Relaxed crystal structures

Li3Au2Ge2 (R-3m), relaxed in r2SCAN:
{"group": "R-3m", "cell": {"a": 4.406, "c": 20.269}, "sites": [["Li", "3a", 0, 0, 0], ["Li", "6c", 0, 0, 0.1335], ["Au", "6c", 0, 0, 0.266], ["Ge", "6c", 0, 0, 0.4079]]}

Ni6AuGe (P4/mmm), relaxed in r2SCAN:
{"group": "P4/mmm", "cell": {"a": 3.619, "c": 7.132}, "sites": [["Au", "1a", 0, 0, 0], ["Ge", "1b", 0, 0, 0.5], ["Ni", "1c", 0.5, 0.5, 0], ["Ni", "1d", 0.5, 0.5, 0.5], ["Ni", "4i", 0, 0.5, 0.2635]]}

Ni3AuGe4 (Pm), relaxed in r2SCAN:
{"group": "Pm", "cell": {"a": 5.166, "b": 3.666, "c": 6.29, "beta": 90.7}, "sites": [["Au", "1a", 0.005, 0, 0.19], ["Ni", "1b", 0.4944, 0.5, 0.7027], ["Ni", "1b", 1.001, 0.5, 0.7485], ["Ni", "1a", 0.5033, 0, 0.2669], ["Ge", "1a", 0.2282, 0, 0.5792], ["Ge", "1b", 0.3272, 0.5, 0.0497], ["Ge", "1b", 0.761, 0.5, 0.4087], ["Ge", "1a", 0.7161, 0, 0.8637]]}

Ni6AuGe2 (P-3m1), relaxed in r2SCAN:
{"group": "P-3m1", "cell": {"a": 4.977, "c": 15.038}, "sites": [["Au", "1a", 0, 0, 0], ["Au", "2d", "1/3", "2/3", 0.9912], ["Ge", "2d", "1/3", "2/3", 0.1645], ["Ni", "6i", 0.8334, 0.1666, 0.1591], ["Ge", "2c", 0, 0, 0.2932], ["Ni", "6i", 0.5009, 0.4991, 0.2967], ["Ge", "2d", "2/3", "1/3", 0.4332], ["Ni", "6i", 0.1661, 0.8339, 0.4316]]}

Au4Ge5P3 (P1), relaxed in r2SCAN:
{"group": "P1", "cell": {"a": 7.399, "b": 6.152, "c": 6.181, "alpha": 89.12, "beta": 118.26, "gamma": 90.8}, "sites": [["Au", "1a", 0, 0.241, 0], ["Au", "1a", -0.0012, 0.7581, 0.5002], ["Au", "1a", 0.5063, 0.7507, 0.0092], ["Au", "1a", 0.5077, 0.261, 0.4961], ["Ge", "1a", 0.0667, 0.378, 0.6618], ["Ge", "1a", 0.0711, 0.6215, 0.1669], ["Ge", "1a", 0.5735, 0.8802, 0.6675], ["Ge", "1a", 0.5895, 0.1268, 0.1739], ["Ge", "1a", 0.4388, 0.3786, 0.8328], ["P", "1a", 0.4363, 0.6295, 0.3361], ["P", "1a", 0.9371, 0.8738, 0.8341], ["P", "1a", 0.9441, 0.1256, 0.3391]]}

Au3Ge2P4 (C2/c), relaxed in r2SCAN:
{"group": "C2/c", "cell": {"a": 21.96, "b": 6.136, "c": 6.146, "beta": 121.73}, "sites": [["Au", "4c", 0.25, 0.25, 0], ["Au", "8f", 0.4197, 0.759, -0.0046], ["P", "8f", 0.27, 0.3698, 0.657], ["Ge", "8f", 0.395, 0.3788, 0.8243], ["P", "8f", 0.4416, 0.8735, 0.6663]]}

Au2GeP3 (Pc), relaxed in r2SCAN:
{"group": "Pc", "cell": {"a": 7.308, "b": 6.141, "c": 6.15, "beta": 122.8}, "sites": [["Au", "2a", 0, 0.2497, 0], ["P", "2a", 0.0589, 0.3706, 0.6577], ["P", "2a", 0.9377, 0.1301, 0.3417], ["Au", "2a", 0.5127, 0.7594, 0.9975], ["Ge", "2a", 0.4374, 0.3787, 0.8247], ["P", "2a", 0.5833, 0.8727, 0.6721]]}

Au4Ge3P5 (Pc), relaxed in r2SCAN:
{"group": "Pc", "cell": {"a": 14.632, "b": 6.142, "c": 6.147, "beta": 121.03}, "sites": [["Au", "2a", 0, 0.2501, 0], ["P", "2a", 0.0309, 0.3707, 0.6562], ["P", "2a", 0.9694, 0.1285, 0.3434], ["Au", "2a", 0.2368, 0.7409, 0.9721], ["P", "2a", 0.204, 0.3708, 0.8036], ["Ge", "2a", 0.2755, 0.8803, 0.6453], ["Au", "2a", 0.4901, 0.2423, 0.9863], ["P", "2a", 0.4616, 0.8732, 0.8214], ["Ge", "2a", 0.5272, 0.3784, 0.6575], ["Au", "2a", 0.765, 0.7577, 0.0247], ["P", "2a", 0.7957, 0.1298, 0.19], ["Ge", "2a", 0.7238, 0.62, 0.348]]}

Au2GeP3 (P2/c), relaxed in r2SCAN:
{"group": "P2/c", "cell": {"a": 14.669, "b": 6.124, "c": 6.147, "beta": 122.83}, "sites": [["Au", "4g", 0.1218, 0.2503, -0.0092], ["Au", "4g", 0.3775, 0.7592, 0.988], ["Ge", "4g", 0.3406, 0.3781, 0.8155], ["P", "4g", 0.0882, 0.1306, 0.3295], ["P", "4g", 0.1521, 0.3701, 0.6485], ["P", "4g", 0.4116, 0.8736, 0.6624]]}

Au8Ge5P11 (P1), relaxed in r2SCAN:
{"group": "P1", "cell": {"a": 14.62, "b": 6.123, "c": 6.173, "alpha": 90.4, "beta": 122.05, "gamma": 89.97}, "sites": [["Au", "1a", 0.1218, 0.2503, 0.9908], ["Au", "1a", 0.8805, 0.2483, 0.5158], ["Au", "1a", 0.8813, 0.7474, 0.0167], ["Au", "1a", 0.1222, 0.7478, 0.4924], ["Au", "1a", 0.3755, 0.7642, 0.9958], ["Au", "1a", 0.6281, 0.7622, 0.5185], ["Au", "1a", 0.6264, 0.2437, 0.0178], ["Au", "1a", 0.3776, 0.2548, 0.4879], ["Ge", "1a", 0.3453, 0.3839, 0.8238], ["Ge", "1a", 0.6617, 0.3802, 0.6874], ["Ge", "1a", 0.662, 0.6263, 0.1855], ["Ge", "1a", 0.3358, 0.6292, 0.3121], ["Ge", "1a", 0.4113, 0.8823, 0.6681], ["P", "1a", 0.0911, 0.131, 0.3353], ["P", "1a", 0.9144, 0.1296, 0.1755], ["P", "1a", 0.9123, 0.8671, 0.6724], ["P", "1a", 0.088, 0.8675, 0.8314], ["P", "1a", 0.1555, 0.3707, 0.6531], ["P", "1a", 0.8511, 0.3683, 0.8592], ["P", "1a", 0.8509, 0.6255, 0.3592], ["P", "1a", 0.1493, 0.6287, 0.1453], ["P", "1a", 0.5984, 0.8757, 0.85], ["P", "1a", 0.59, 0.1276, 0.341], ["P", "1a", 0.4125, 0.131, 0.168]]}

Au8Ge7P9 (Pc), relaxed in r2SCAN:
{"group": "Pc", "cell": {"a": 29.335, "b": 6.132, "c": 6.161, "beta": 120.43}, "sites": [["Au", "2a", 0.0595, 0.2525, 0.9795], ["P", "2a", 0.044, 0.1319, 0.3234], ["P", "2a", 0.0751, 0.3702, 0.6352], ["Ge", "2a", 0.1667, 0.3768, 0.7878], ["Au", "2a", 0.1841, 0.7525, 0.958], ["Ge", "2a", 0.2059, 0.8774, 0.6417], ["Au", "2a", 0.3135, 0.241, 0.9826], ["P", "2a", 0.2981, 0.8738, 0.8149], ["Ge", "2a", 0.3307, 0.378, 0.6493], ["Au", "2a", 0.4395, 0.7411, 0.9977], ["P", "2a", 0.4239, 0.3744, 0.8293], ["Ge", "2a", 0.4566, 0.8778, 0.6634], ["Au", "2a", 0.5653, 0.241, 0.0104], ["P", "2a", 0.5497, 0.8742, 0.8422], ["Ge", "2a", 0.5824, 0.3779, 0.6763], ["Au", "2a", 0.6911, 0.7408, 0.0238], ["P", "2a", 0.6756, 0.3741, 0.8556], ["Ge", "2a", 0.708, 0.8782, 0.6894], ["Au", "2a", 0.8175, 0.2407, 0.0393], ["P", "2a", 0.8012, 0.8747, 0.8689], ["Ge", "2a", 0.8342, 0.3767, 0.7033], ["Au", "2a", 0.9418, 0.7493, 0.0203], ["P", "2a", 0.9271, 0.3714, 0.8654], ["P", "2a", 0.9575, 0.1308, 0.1746]]}

Au4Ge3P5 (P1), relaxed in r2SCAN:
{"group": "P1", "cell": {"a": 21.916, "b": 6.124, "c": 6.164, "alpha": 90.24, "beta": 121.09, "gamma": 90}, "sites": [["Au", "1a", 0.0805, 0.2503, 0.9855], ["Au", "1a", 0.0808, 0.748, 0.4876], ["Au", "1a", 0.2481, 0.7638, 0.9794], ["Au", "1a", 0.2494, 0.2538, 0.4711], ["Au", "1a", 0.4145, 0.7609, 0.4894], ["Au", "1a", 0.4131, 0.243, 0.9886], ["Au", "1a", 0.5832, 0.2514, 0.5086], ["Au", "1a", 0.584, 0.7333, 0.01], ["Au", "1a", 0.7541, 0.756, 0.5327], ["Au", "1a", 0.754, 0.2377, 0.0325], ["Au", "1a", 0.9215, 0.2505, 0.5212], ["Au", "1a", 0.9217, 0.7495, 0.0216], ["Ge", "1a", 0.2284, 0.3837, 0.8091], ["Ge", "1a", 0.2216, 0.6288, 0.2974], ["Ge", "1a", 0.2724, 0.8812, 0.6508], ["Ge", "1a", 0.4372, 0.38, 0.6582], ["Ge", "1a", 0.4379, 0.6237, 0.1576], ["Ge", "1a", 0.607, 0.8711, 0.6775], ["Ge", "1a", 0.6066, 0.1151, 0.1762], ["Ge", "1a", 0.777, 0.3738, 0.6993], ["Ge", "1a", 0.7765, 0.6208, 0.1975], ["P", "1a", 0.0608, 0.1313, 0.3326], ["P", "1a", 0.0578, 0.8675, 0.8269], ["P", "1a", 0.1031, 0.3708, 0.6468], ["P", "1a", 0.0984, 0.6285, 0.1381], ["P", "1a", 0.2727, 0.1303, 0.15], ["P", "1a", 0.396, 0.8745, 0.8251], ["P", "1a", 0.3899, 0.1272, 0.3157], ["P", "1a", 0.5622, 0.366, 0.839], ["P", "1a", 0.5633, 0.6182, 0.3415], ["P", "1a", 0.7323, 0.871, 0.8615], ["P", "1a", 0.7321, 0.1221, 0.3609], ["P", "1a", 0.9441, 0.1314, 0.1799], ["P", "1a", 0.9416, 0.8689, 0.6748], ["P", "1a", 0.9024, 0.3707, 0.8675], ["P", "1a", 0.9012, 0.6276, 0.3643]]}
